Relaxed structures: V2WSi6

In V2WSi6, every V atom was replaced by Nb or Ta. Each began in the structure of V2WSi6, and the atoms and the lattice relaxed within its symmetry.

V2WSi6 (C222), relaxed in WC (GPAW):
{"group": "C222", "cell": {"a": 4.588, "b": 7.919, "c": 6.389}, "sites": [["Si", "4g", 0, 0.3356, 0], ["Si", "8l", 0.24, 0.417, 0.3379], ["V", "4k", 0.25, 0.25, 0.6677], ["W", "2a", 0, 0, 0]]}

V2WSi6 (C222), relaxed in r2SCAN-L (VASP):
{"group": "C222", "cell": {"a": 4.593, "b": 7.924, "c": 6.38}, "sites": [["Si", "4g", 0, 0.3362, 0], ["Si", "8l", 0.2385, 0.4173, 0.3382], ["V", "4k", 0.25, 0.25, 0.6677], ["W", "2a", 0, 0, 0]]}

V2WSi6 (C222), relaxed in optB88-vdW (CP2K):
{"group": "C222", "cell": {"a": 4.643, "b": 8.012, "c": 6.42}, "sites": [["Si", "4g", 0, 0.3357, 0], ["Si", "8l", 0.2393, 0.4172, 0.3379], ["V", "4k", 0.25, 0.25, 0.6677], ["W", "2a", 0, 0, 0]]}

Nb2WSi6 (C222), relaxed in WC (GPAW):
{"group": "C222", "cell": {"a": 4.713, "b": 8.222, "c": 6.544}, "sites": [["Nb", "4k", 0.25, 0.25, 0.6668], ["Si", "4g", 0, 0.3386, 0], ["Si", "8l", 0.2406, 0.4206, 0.3317], ["W", "2a", 0, 0, 0]]}

Nb2WSi6 (C222), relaxed in optB88-vdW (CP2K):
{"group": "C222", "cell": {"a": 4.776, "b": 8.349, "c": 6.579}, "sites": [["Nb", "4k", 0.25, 0.25, 0.6665], ["Si", "4g", 0, 0.3386, 0], ["Si", "8l", 0.2404, 0.4211, 0.3312], ["W", "2a", 0, 0, 0]]}

Ta2WSi6 (C222), relaxed in WC (GPAW):
{"group": "C222", "cell": {"a": 4.71, "b": 8.228, "c": 6.54}, "sites": [["Si", "4g", 0, 0.339, 0], ["Si", "8l", 0.2408, 0.421, 0.3315], ["Ta", "4k", 0.25, 0.25, 0.6658], ["W", "2a", 0, 0, 0]]}

Ta2WSi6 (C222), relaxed in r2SCAN-L (VASP):
{"group": "C222", "cell": {"a": 4.72, "b": 8.262, "c": 6.531}, "sites": [["Si", "4g", 0, 0.34, 0], ["Si", "8l", 0.2396, 0.4218, 0.3316], ["Ta", "4k", 0.25, 0.25, 0.6655], ["W", "2a", 0, 0, 0]]}

Ta2WSi6 (C222), relaxed in r2SCAN+SOC (our DFT code):
{"group": "C222", "cell": {"a": 4.703, "b": 8.229, "c": 6.525}, "sites": [["Si", "4g", 0, 0.34, 0], ["Si", "8l", 0.2398, 0.4217, 0.3317], ["Ta", "4k", 0.25, 0.25, 0.6657], ["W", "2a", 0, 0, 0]]}

Ta2WSi6 (C222), relaxed in HSE06 (our DFT code):
{"group": "C222", "cell": {"a": 4.704, "b": 8.235, "c": 6.509}, "sites": [["Si", "4g", 0, 0.3396, 0], ["Si", "8l", 0.24, 0.4218, 0.3316], ["Ta", "4k", 0.25, 0.25, 0.6653], ["W", "2a", 0, 0, 0]]}

Ta2WSi6 (C222), relaxed in optB88-vdW (CP2K):
{"group": "C222", "cell": {"a": 4.768, "b": 8.351, "c": 6.565}, "sites": [["Si", "4g", 0, 0.3389, 0], ["Si", "8l", 0.2407, 0.4213, 0.3314], ["Ta", "4k", 0.25, 0.25, 0.6654], ["W", "2a", 0, 0, 0]]}

Nb2WSi6 (C222), held on the lattice of V2WSi6, relaxed in r2SCAN (our DFT code):
{"group": "C222", "cell": {"a": 4.577, "b": 7.901, "c": 6.374}, "sites": [["Nb", "4k", 0.25, 0.25, 0.6672], ["Si", "4g", 0, 0.3392, 0], ["Si", "8l", 0.2397, 0.4206, 0.3318], ["W", "2a", 0, 0, 0]]}

Nb2WSi6 (C222), held on the lattice of V2WSi6, relaxed in PBEsol (our DFT code):
{"group": "C222", "cell": {"a": 4.571, "b": 7.89, "c": 6.369}, "sites": [["Nb", "4k", 0.25, 0.25, 0.6672], ["Si", "4g", 0, 0.3387, 0], ["Si", "8l", 0.2404, 0.4201, 0.332], ["W", "2a", 0, 0, 0]]}

Nb2WSi6 (C222), held on the lattice of V2WSi6, relaxed in WC (GPAW):
{"group": "C222", "cell": {"a": 4.588, "b": 7.919, "c": 6.389}, "sites": [["Nb", "4k", 0.25, 0.25, 0.6672], ["Si", "4g", 0, 0.3385, 0], ["Si", "8l", 0.2405, 0.42, 0.3321], ["W", "2a", 0, 0, 0]]}

Nb2WSi6 (C222), held on the lattice of V2WSi6, relaxed in r2SCAN+SOC (our DFT code):
{"group": "C222", "cell": {"a": 4.577, "b": 7.9, "c": 6.374}, "sites": [["Nb", "4k", 0.25, 0.25, 0.6672], ["Si", "4g", 0, 0.3393, 0], ["Si", "8l", 0.2397, 0.4206, 0.3318], ["W", "2a", 0, 0, 0]]}

Nb2WSi6 (C222), held on the lattice of V2WSi6, relaxed in HSE06 (our DFT code):
{"group": "C222", "cell": {"a": 4.57, "b": 7.888, "c": 6.348}, "sites": [["Nb", "4k", 0.25, 0.25, 0.667], ["Si", "4g", 0, 0.339, 0], ["Si", "8l", 0.2397, 0.4206, 0.3321], ["W", "2a", 0, 0, 0]]}

Nb2WSi6 (C222), held on the lattice of V2WSi6, relaxed in optB88-vdW (CP2K):
{"group": "C222", "cell": {"a": 4.643, "b": 8.012, "c": 6.42}, "sites": [["Nb", "4k", 0.25, 0.25, 0.6671], ["Si", "4g", 0, 0.3388, 0], ["Si", "8l", 0.2399, 0.4204, 0.3317], ["W", "2a", 0, 0, 0]]}
